Relaxed point defects in ZnAlGeAs3 (Cm)

Each is one defect in a periodic cell, named by the atoms that it adds and removes. Nearby atoms may have rearranged, and its site needn't be the most stable one. Unless it was free, the lattice is the bulk crystal's, which may come from another functional.

Ge in place of one Al atom (Al15As48Ge17Zn16, charge +1), relaxed in r2SCAN+rVV10:
96
Lattice="-4.835 -7.982 10.2108 4.835 -7.982 -10.2108 10.8144 -7.982 5.1012" pbc="T T T"
As 7.87 -9.99 -7.265
Ge 5.443 -9.963 -6.918
As 11.456 -13.97 -5.58
As 4.848 -11.969 -5.586
As 4.832 -7.983 -5.57
Zn 2.422 -11.967 -5.104
Zn 2.421 -3.995 -5.104
As 8.454 -11.975 -3.898
Al 12.674 -13.969 -3.438
Al 6.068 -11.963 -3.444
Al 6.063 -7.983 -3.431
As 12.059 -15.965 -2.169
As 5.46 -13.966 -2.176
As 12.058 -11.974 -2.162
As 5.443 -9.978 -2.166
As 5.442 -5.987 -2.167
Ge 9.663 -15.966 -1.812
Ge 3.073 -13.94 -1.811
Ge 9.659 -11.968 -1.815
Ge 3.047 -9.966 -1.809
Ge 3.047 -6 -1.811
As 9.031 -17.958 -0.477
As 2.409 -15.965 -0.482
As 9.036 -13.971 -0.479
As 2.418 -11.964 -0.481
As 9.041 -9.977 -0.475
As 2.411 -7.982 -0.469
As 2.414 -4.002 -0.482
Zn 13.222 -15.967 -0.007
Zn 6.617 -13.941 -0.015
Zn 6.624 -9.971 -0.01
Zn 6.62 -5.998 -0.011
As 12.65 -17.958 1.221
As 6.037 -15.963 1.209
As 12.651 -13.972 1.218
As 6.049 -11.964 1.221
As 6.045 -7.985 1.224
Al 3.664 -11.952 1.632
Al 3.662 -4.013 1.631
Al 10.259 -17.965 1.66
Ge 3.639 -15.965 1.661
Al 10.26 -13.964 1.66
Al 10.267 -9.983 1.662
Al 3.655 -7.983 1.663
As 9.645 -19.956 2.935
As 9.624 -15.964 2.917
As 3.033 -13.956 2.943
As 9.645 -11.973 2.934
As 3.027 -9.983 2.942
As 9.657 -7.983 2.931
As 3.027 -5.982 2.941
Ge 7.252 -19.961 3.299
Ge 7.236 -15.963 3.328
Ge 0.606 -13.986 3.291
Ge 7.253 -11.969 3.3
Ge 0.629 -9.979 3.289
Ge 7.256 -7.982 3.3
Ge 0.629 -5.986 3.289
As 6.623 -17.967 4.636
As 6.62 -13.96 4.637
As 0.012 -11.978 4.624
As 6.623 -9.977 4.63
As 0.009 -7.982 4.623
Zn 10.813 -19.952 5.094
Zn 4.215 -17.943 5.123
Zn 10.801 -15.968 5.089
Zn 4.212 -13.975 5.121
Zn 10.81 -11.987 5.095
Zn 4.206 -9.971 5.099
Zn -2.408 -7.983 5.1
Zn 10.788 -7.991 5.113
Zn 4.203 -5.991 5.099
As 10.23 -21.948 6.314
As 10.23 -17.962 6.318
As 3.616 -15.96 6.338
As 10.229 -13.976 6.319
As 3.618 -11.967 6.315
As -2.988 -9.972 6.335
As 10.228 -9.993 6.318
As 3.62 -7.982 6.324
As -2.986 -5.993 6.333
Al 7.845 -17.961 6.78
Al 7.844 -13.969 6.78
Al 1.232 -11.985 6.766
Al 7.837 -9.98 6.774
Al 1.232 -7.983 6.76
As 7.226 -15.965 8.046
As 7.221 -11.973 8.049
As 0.624 -9.981 8.034
Ge 4.833 -15.964 8.409
Ge 4.822 -11.979 8.398
Ge -1.762 -10.009 8.4
As 4.204 -13.97 9.738
Zn 1.774 -10.006 10.197
As 1.213 -11.986 11.431
Al 5.433 -13.965 11.873

Al in place of one Zn atom (Al17As48Ge16Zn15, charge +1), relaxed in r2SCAN+rVV10:
96
Lattice="-4.835 -7.982 10.2108 4.835 -7.982 -10.2108 10.8144 -7.982 5.1012" pbc="T T T"
As 7.884 -9.986 -7.269
Ge 5.499 -9.967 -6.887
As 11.453 -13.959 -5.58
As 4.848 -11.973 -5.588
As 4.845 -7.983 -5.564
Zn 9.032 -13.969 -5.104
Zn 2.428 -11.963 -5.113
Zn 2.421 -7.981 -5.103
Zn 2.424 -4 -5.114
As 8.461 -11.971 -3.882
As 1.847 -9.977 -3.883
As 1.847 -5.987 -3.883
Al 12.662 -13.975 -3.442
Al 6.07 -11.969 -3.439
Al 6.08 -7.983 -3.425
As 12.066 -15.965 -2.164
As 5.446 -13.971 -2.169
As 12.074 -11.971 -2.174
As 5.451 -9.979 -2.164
As 5.452 -5.987 -2.163
Ge 9.666 -15.965 -1.805
Ge 3.05 -13.936 -1.826
Ge 9.674 -11.978 -1.809
Ge 3.057 -9.966 -1.809
Ge 3.057 -5.999 -1.81
As 9.044 -17.961 -0.474
As 2.453 -15.965 -0.477
As 9.044 -13.969 -0.475
As 2.434 -11.961 -0.473
As 9.047 -9.975 -0.479
As 2.432 -7.982 -0.466
As 2.435 -4.003 -0.473
Al 0.013 -15.965 0.005
Zn 6.624 -13.965 -0.008
Zn 0.018 -11.954 -0.024
Zn 6.627 -9.98 -0.007
Zn 0.009 -7.981 -0.006
Zn 0.018 -4.01 -0.027
As 6.045 -15.963 1.211
As -0.571 -13.95 1.232
As 6.047 -11.973 1.217
As -0.571 -9.979 1.222
As 6.064 -7.982 1.219
As -0.571 -5.985 1.221
As -0.571 -2.016 1.232
Al 10.272 -17.951 1.662
Al 3.665 -15.965 1.695
Al 10.272 -13.979 1.661
Al 3.662 -11.965 1.665
Al 10.281 -10.007 1.652
Al 3.668 -7.983 1.667
Al 3.662 -4.001 1.665
As 9.647 -19.946 2.933
As 9.647 -15.964 2.939
As 3.048 -13.96 2.942
As 9.647 -11.983 2.931
As 3.041 -9.976 2.939
As 9.651 -7.983 2.93
As 3.042 -5.99 2.939
Ge 7.251 -19.949 3.293
Ge 7.251 -15.964 3.293
Ge 0.663 -13.98 3.323
Ge 7.251 -11.98 3.292
Ge 0.646 -9.978 3.293
Ge 7.228 -7.983 3.32
Ge 0.646 -5.989 3.292
As 6.627 -17.958 4.628
As 6.627 -13.97 4.628
As 0.01 -11.976 4.623
As 6.618 -9.988 4.631
As 0.014 -7.983 4.624
Zn 4.211 -17.955 5.111
Zn 4.212 -13.963 5.111
Zn 4.196 -9.977 5.106
Zn -2.403 -7.981 5.092
As 3.629 -15.96 6.327
As 3.624 -11.972 6.331
As -2.987 -9.978 6.312
As 3.624 -7.982 6.33
As -2.986 -5.985 6.312
Al 7.853 -17.958 6.764
Al 7.853 -13.972 6.765
Al 1.233 -11.979 6.771
Al 7.827 -9.974 6.77
Al 1.232 -7.983 6.765
As 7.237 -15.964 8.039
As 7.239 -11.976 8.038
As 0.611 -9.976 8.041
Ge 4.842 -15.964 8.4
Ge 4.84 -11.969 8.403
Ge -1.785 -10.011 8.385
As 4.213 -13.971 9.734
Zn 1.793 -13.963 10.205
Zn 1.789 -9.978 10.201
As 1.213 -11.971 11.428
Al 5.446 -13.941 11.865

Al in place of one Ge atom (Al17As48Ge15Zn16, charge -1), relaxed in r2SCAN+rVV10:
96
Lattice="-4.835 -7.982 10.2108 4.835 -7.982 -10.2108 10.8144 -7.982 5.1012" pbc="T T T"
As 7.875 -9.968 -7.274
Ge 5.479 -9.977 -6.92
As 11.463 -13.971 -5.582
As 4.848 -11.971 -5.586
As 4.847 -7.98 -5.584
Zn 9.041 -13.962 -5.107
Zn 2.43 -11.973 -5.107
Zn 2.425 -7.981 -5.106
As 8.449 -11.972 -3.877
As 1.86 -9.984 -3.885
As 1.861 -5.976 -3.886
Al 12.68 -13.966 -3.438
Al 6.062 -11.974 -3.442
Al 6.077 -7.982 -3.443
As 12.064 -15.963 -2.169
As 5.44 -13.965 -2.181
As 12.067 -11.975 -2.154
As 5.455 -9.976 -2.168
As 5.456 -5.987 -2.165
Ge 9.664 -15.964 -1.799
Ge 3.045 -13.972 -1.809
Ge 9.666 -11.987 -1.801
Ge 3.058 -9.974 -1.804
Ge 3.058 -5.989 -1.804
As 9.041 -17.955 -0.459
As 2.401 -15.964 -0.477
As 9.034 -13.973 -0.459
As 2.428 -11.973 -0.471
As 9.045 -9.978 -0.479
As 2.438 -7.981 -0.462
As 2.425 -3.992 -0.47
Zn 6.607 -17.93 -0.004
Zn 6.595 -13.994 -0.006
Zn 6.622 -9.983 0
As 6.033 -15.963 1.227
As 6.049 -11.979 1.222
As 6.05 -7.981 1.22
Al 3.674 -15.964 1.635
Al 10.286 -17.928 1.683
Al 10.285 -13.999 1.68
Al 3.661 -11.982 1.667
Al 10.261 -9.987 1.666
Al 3.665 -7.982 1.668
Al 3.662 -3.984 1.666
As 9.645 -19.944 2.931
As 9.644 -15.963 2.934
As 3.042 -13.978 2.939
As 9.644 -11.983 2.93
As 3.037 -9.979 2.933
As 9.642 -7.982 2.925
As 3.037 -5.984 2.935
Ge 7.244 -19.941 3.318
Al 7.251 -15.963 3.291
Ge 0.645 -13.969 3.288
Ge 7.243 -11.986 3.317
Ge 0.636 -9.979 3.287
Ge 7.248 -7.982 3.303
Ge 0.636 -5.986 3.288
As 6.636 -17.96 4.624
As 6.632 -13.966 4.623
As 0.015 -11.974 4.624
As 6.627 -9.974 4.627
As 0.013 -7.983 4.627
Zn 10.816 -19.948 5.094
Zn 4.232 -17.971 5.102
Zn 10.822 -15.963 5.069
Zn 4.229 -13.951 5.107
Zn -2.404 -11.967 5.105
Zn 10.812 -11.983 5.094
Zn 4.205 -9.978 5.102
Zn 10.801 -7.987 5.09
As 10.236 -21.951 6.317
As 10.23 -17.951 6.32
As 3.63 -15.963 6.315
As 10.229 -13.979 6.322
As 3.613 -11.968 6.335
As -2.997 -9.974 6.326
As 10.235 -9.983 6.321
As 3.625 -7.98 6.327
Al 7.826 -17.977 6.749
Al 7.824 -13.952 6.748
Al 1.227 -11.972 6.77
Al 7.844 -9.98 6.772
Al 1.233 -7.983 6.77
As 7.235 -15.964 8.029
As 0.608 -9.981 8.034
As 7.233 -11.971 8.054
Ge 4.838 -15.963 8.395
Ge 4.833 -11.959 8.409
Ge -1.788 -9.974 8.404
As 4.212 -13.966 9.732
Zn 8.4 -15.963 10.195
Zn 1.792 -13.958 10.214
As 7.817 -13.968 11.424
As 1.215 -11.963 11.434
Al 5.427 -13.958 11.877

Zn in place of one Al atom (Al15As48Ge16Zn17, charge -1), relaxed in r2SCAN+rVV10:
96
Lattice="-4.835 -7.982 10.2108 4.835 -7.982 -10.2108 10.8144 -7.982 5.1012" pbc="T T T"
As 7.876 -9.966 -7.269
Ge 5.503 -9.994 -6.905
As 11.462 -13.97 -5.575
As 4.837 -11.979 -5.567
As 4.854 -7.983 -5.588
Zn 9.038 -13.966 -5.106
Zn 9.026 -9.989 -5.12
Zn 2.437 -7.979 -5.104
As 8.46 -11.974 -3.87
As 1.849 -9.979 -3.882
As 1.847 -5.985 -3.879
Al 12.696 -13.971 -3.439
Al 6.065 -11.987 -3.431
Al 6.07 -7.984 -3.447
As 12.069 -15.964 -2.164
As 5.437 -13.973 -2.156
As 12.07 -11.973 -2.174
As 5.453 -9.979 -2.167
As 5.456 -5.988 -2.167
Ge 9.67 -15.965 -1.8
Ge 3.032 -14.002 -1.795
Ge 9.674 -11.982 -1.799
Ge 3.054 -9.991 -1.8
Ge 3.057 -5.977 -1.8
As 9.05 -17.963 -0.467
As 9.043 -13.97 -0.464
As 2.429 -11.985 -0.465
As 9.043 -9.981 -0.47
As 2.438 -7.984 -0.473
As 2.432 -3.982 -0.466
As 2.44 -15.967 -0.442
Zn 6.628 -17.938 0.015
Zn 0.033 -15.962 -0.007
Zn 6.615 -13.99 0.012
Zn 0.005 -11.978 0.003
Zn 6.618 -9.984 0
Zn 0.017 -7.978 0.009
Zn 0.01 -3.98 0.007
As 6.032 -15.966 1.226
As -0.567 -13.975 1.234
As 6.034 -11.979 1.224
As -0.568 -9.977 1.23
As 6.039 -7.982 1.219
As -0.568 -5.983 1.231
As -0.567 -1.986 1.236
Al 10.275 -17.957 1.672
Zn 3.657 -15.976 1.675
Al 10.272 -13.975 1.673
Al 3.64 -12.001 1.694
Al 10.267 -9.977 1.67
Al 3.65 -7.985 1.673
Al 3.641 -3.973 1.693
As 9.648 -19.956 2.938
As 3.042 -13.993 2.937
As 9.648 -11.975 2.942
As 3.034 -9.979 2.937
As 9.642 -7.984 2.944
As 3.034 -5.991 2.939
As 9.664 -15.966 2.954
Ge 7.247 -19.951 3.3
Ge 7.257 -15.966 3.266
Ge 0.669 -13.958 3.303
Ge 7.247 -11.98 3.3
Ge 0.637 -9.98 3.311
Ge 7.247 -7.984 3.297
Ge 0.638 -5.988 3.312
As 6.624 -17.952 4.629
As 6.623 -13.98 4.628
As 0.003 -11.972 4.642
As 6.625 -9.979 4.636
As 0.007 -7.984 4.644
Zn 4.192 -13.966 5.085
Zn -2.414 -11.97 5.101
Zn 4.201 -9.983 5.104
Zn -2.419 -7.982 5.107
Zn -2.415 -3.996 5.102
As 3.628 -15.966 6.325
As 3.626 -11.979 6.336
As 3.626 -7.984 6.331
Al 7.852 -17.961 6.762
Al 7.852 -13.972 6.761
Al 1.232 -11.964 6.779
Al 7.86 -9.977 6.771
Al 1.234 -7.985 6.788
As 7.233 -15.966 8.038
As 7.237 -11.976 8.036
As 0.607 -9.977 8.058
Ge 4.833 -15.967 8.402
Ge 4.841 -11.97 8.407
Ge -1.8 -9.948 8.414
As 4.209 -13.968 9.739
Zn 1.787 -13.96 10.212
As 7.818 -17.965 11.427
As 7.816 -13.966 11.428
As 1.201 -11.967 11.436
Al 5.432 -13.974 11.879
